Relaxed structures: Pm-3m ScAl3(111) on R-3m Bi(0001)

4 cells of ScAl3(111) on 7 of Bi(0001), with [1-10] along [41-50]; the film is strained by +3.7% and +3.7% in the plane and −1.5% along its normal. The learned potential PET-MAD placed the film on the substrate, for up to three pairs of terminations. DFT then relaxed up to 6 Å on each side of the interface, with the rest of the substrate held and the rest of the film rigid, and the same atoms of each slab alone.

The strained slab of Pm-3m ScAl3(111) alone (60 Al and 20 Sc atoms), relaxed in r2SCAN+rVV10:
80
Lattice="-2.2618 11.7529 0 -9.0474 -7.8353 0 0 0 22.4" pbc="T T F"
Al -5.624 -2.665 6.446
Al -8.563 -1.647 6.445
Al -6.218 0.373 6.439
Al -1.101 1.253 6.446
Al -4.039 2.271 6.445
Al -6.755 3.211 6.446
Al -9.693 4.23 6.445
Al -1.694 4.29 6.439
Al -7.349 6.249 6.439
Al -2.232 7.129 6.446
Al -5.17 8.147 6.445
Al -2.825 10.166 6.439
Sc -7.934 -4.583 6.584
Sc -3.411 -0.666 6.584
Sc -9.065 1.293 6.584
Sc -4.542 5.211 6.584
Al -8.512 -6.25 8.843
Al -6.205 -4.248 8.849
Al -9.086 -3.25 8.848
Al -3.988 -2.332 8.843
Al -9.643 -0.373 8.843
Al -1.681 -0.33 8.849
Al -4.562 0.668 8.848
Al -7.336 1.629 8.849
Al -10.217 2.627 8.848
Al -5.119 3.544 8.843
Al -2.812 5.546 8.848
Al -5.693 6.545 8.848
Sc -6.803 -1.317 8.864
Sc -2.279 2.601 8.865
Sc -7.934 4.56 8.865
Sc -3.41 8.478 8.865
Al -6.803 -5.887 11.201
Sc -4.541 -3.928 11.201
Al -7.368 -2.949 11.201
Al -2.279 -1.969 11.201
Al -5.106 -0.99 11.201
Al -7.934 -0.01 11.201
Sc -0.017 -0.01 11.201
Al -2.844 0.969 11.201
Sc -5.672 1.948 11.201
Al -8.499 2.928 11.201
Al -0.583 2.928 11.201
Al -3.41 3.907 11.201
Al -6.237 4.887 11.201
Sc -1.148 5.866 11.201
Al -3.975 6.845 11.201
Al -1.713 8.804 11.201
Sc -7.935 -4.581 13.5
Al -5.663 -2.631 13.545
Al -8.518 -1.646 13.546
Sc -3.411 -0.664 13.5
Al -6.232 0.333 13.547
Sc -9.066 1.295 13.5
Al -1.139 1.287 13.545
Al -3.994 2.272 13.546
Al -6.794 3.246 13.545
Al -9.649 4.231 13.546
Al -1.708 4.25 13.547
Sc -4.542 5.213 13.5
Al -7.363 6.209 13.547
Al -2.27 7.163 13.545
Al -5.125 8.149 13.546
Al -2.839 10.127 13.547
Sc -6.806 -1.311 15.832
Sc -2.282 2.607 15.832
Sc -7.936 4.566 15.832
Sc -3.413 8.483 15.832
Al -8.516 -6.26 15.889
Al -6.186 -4.239 15.889
Al -9.093 -3.237 15.889
Al -3.992 -2.342 15.889
Al -9.647 -0.384 15.889
Al -1.662 -0.321 15.889
Al -4.569 0.681 15.889
Al -7.317 1.638 15.889
Al -10.224 2.639 15.889
Al -5.123 3.534 15.889
Al -2.793 5.555 15.889
Al -5.7 6.557 15.889
